Relaxed structures: Ge/Si0.78125Ge0.09375Sn0.125 on Ge(001)

Each layer is strained to the substrate's lattice, and an alloy is one quasirandom cell.

Bulk Si0.78125Ge0.09375Sn0.125, strained in its (001) plane (3 Ge, 25 Si and 4 Sn atoms), relaxed in r2SCAN+rVV10:
32
Lattice="7.9903 0 0 0 7.9903 0 0 0 11.0711" pbc="T T T"
Si 3.996 3.992 0.697
Sn 3.99 7.981 0.693
Sn 0.006 0.109 0.797
Si 0.001 3.894 0.79
Si 2.029 3.975 2.073
Si 5.963 3.97 2.068
Si 2.023 0.005 2.316
Si 5.97 0.009 2.306
Si 2.03 2.052 3.511
Si 5.962 2.055 3.505
Si 2.013 5.927 3.487
Si 5.981 5.924 3.481
Si 3.999 2.052 4.844
Si 7.988 2.134 4.777
Si 0.002 5.849 4.767
Si 3.996 5.937 4.841
Ge 4.016 0.02 6.175
Si 0.003 3.998 6.213
Si 3.993 3.979 6.194
Sn 7.972 7.982 6.205
Si 2.02 3.984 7.527
Si 5.971 4.008 7.505
Ge 2.107 0.025 7.7
Si 5.88 7.987 7.674
Si 2.127 5.915 8.895
Si 5.856 5.94 8.872
Si 2.016 2.093 8.993
Ge 5.972 2.065 8.972
Si 0.023 2.127 10.322
Si 3.971 2.136 10.339
Si 3.997 5.845 10.309
Sn 7.982 5.886 10.289

A superlattice of the two layers (51 Ge, 39 Si and 6 Sn atoms), relaxed in r2SCAN:
96
Lattice="7.9903 0 0 0 7.9903 0 0 0 33.5566" pbc="T T T"
Ge -0.001 7.983 0.617
Ge 3.995 7.974 0.631
Ge 3.996 4.002 0.695
Ge 7.988 3.989 0.671
Ge 1.992 3.996 2.093
Ge 5.998 3.995 2.096
Ge 1.994 7.98 2.055
Ge 5.996 7.981 2.056
Ge 1.996 1.985 3.484
Ge 5.994 1.985 3.486
Ge 1.992 5.996 3.495
Ge 5.998 5.997 3.495
Ge 0 1.99 4.904
Ge 3.995 1.99 4.901
Ge 0 5.995 4.915
Ge 3.995 5.994 4.904
Ge 0.001 0 6.326
Ge 0 3.99 6.326
Ge 3.995 3.991 6.321
Ge 3.995 7.988 6.32
Ge 2 0 7.734
Ge 5.991 0 7.733
Ge 1.999 3.993 7.746
Ge 5.992 3.993 7.746
Ge 2 1.987 9.158
Ge 5.992 1.987 9.158
Ge 1.999 6.002 9.156
Ge 5.992 6.002 9.156
Ge 0.001 1.983 10.572
Ge 3.996 1.984 10.577
Ge 0.001 6.006 10.572
Ge 3.996 6.009 10.575
Ge 0.001 0 12.02
Ge 3.996 0.001 12.026
Ge 0.001 3.995 11.958
Ge 3.996 3.998 11.961
Ge 1.998 3.996 13.362
Ge 5.995 3.996 13.362
Ge 1.995 0.001 13.453
Ge 5.997 0.001 13.454
Ge 1.997 2.042 14.826
Ge 5.996 2.043 14.826
Ge 5.996 5.949 14.825
Ge 1.996 5.95 14.823
Ge 0.001 2.119 16.245
Ge 3.997 2.107 16.236
Ge 0.002 5.878 16.242
Ge 3.996 5.884 16.233
Sn 0 0.001 17.739
Sn 3.997 0 17.747
Si 0.003 4.001 17.721
Si 3.995 3.997 17.691
Si 2.017 3.998 19.042
Si 5.976 4 19.037
Si 1.993 0 19.303
Si 6 7.988 19.306
Si 2.003 2.063 20.474
Si 5.99 2.068 20.467
Si 2.014 5.931 20.481
Si 5.981 5.925 20.484
Si 4 2.058 21.787
Si 7.988 2.143 21.769
Si 0.004 5.848 21.761
Si 3.995 5.939 21.831
Ge 4.016 0.031 23.144
Si 0.004 4 23.204
Si 3.992 3.973 23.162
Sn 7.972 7.985 23.191
Si 2.024 3.981 24.504
Si 5.966 4.007 24.48
Ge 2.113 0.029 24.68
Si 5.874 0.001 24.653
Si 5.849 5.937 25.846
Si 2.132 5.911 25.87
Si 2.019 2.098 25.973
Ge 5.968 2.071 25.951
Si 0.022 2.13 27.292
Si 3.97 2.146 27.323
Si 3.997 5.833 27.29
Sn 7.98 5.883 27.258
Sn 3.989 7.979 28.718
Sn 0.006 0.111 28.83
Si 7.988 3.891 28.834
Si 3.996 3.991 28.772
Si 2.009 3.971 30.136
Si 5.98 3.964 30.137
Si 2.028 0.004 30.338
Si 5.963 0.01 30.325
Si 1.996 5.943 31.526
Si 5.993 5.946 31.517
Si 2.024 2.03 31.557
Si 5.965 2.028 31.559
Si -0.001 2.019 32.838
Si 3.997 5.953 32.838
Si 7.988 5.957 32.836
Si 3.994 2.026 32.887
